Relaxed crystal structures

AgZnVS4 (I-4), relaxed in r2SCAN+rVV10:
{"group": "I-4", "cell": {"a": 5.48, "c": 9.986}, "sites": [["V", "2a", 0, 0, 0], ["Ag", "2b", 0, 0, 0.5], ["Zn", "2c", 0, 0.5, 0.25], ["S", "8g", 0.2284, 0.217, 0.1298]]}

Ag3VS4 (P42/n), relaxed in r2SCAN+rVV10:
{"group": "P4_2/n", "origin": 2, "cell": {"a": 7.89, "c": 5.76}, "sites": [["V", "2a", 0.25, 0.25, 0.25], ["Ag", "2b", 0.25, 0.25, 0.75], ["Ag", "4c", 0, 0, 0], ["S", "8g", 0.3006, 0.0184, 0.0501]]}

Ag3VS4 (P-43m), relaxed in PBEsol:
{"group": "P-43m", "cell": {"a": 5.863}, "sites": [["V", "1a", 0, 0, 0], ["Ag", "3d", 0.5, 0, 0], ["S", "4e", 0.2201, 0.2201, 0.2201]]}
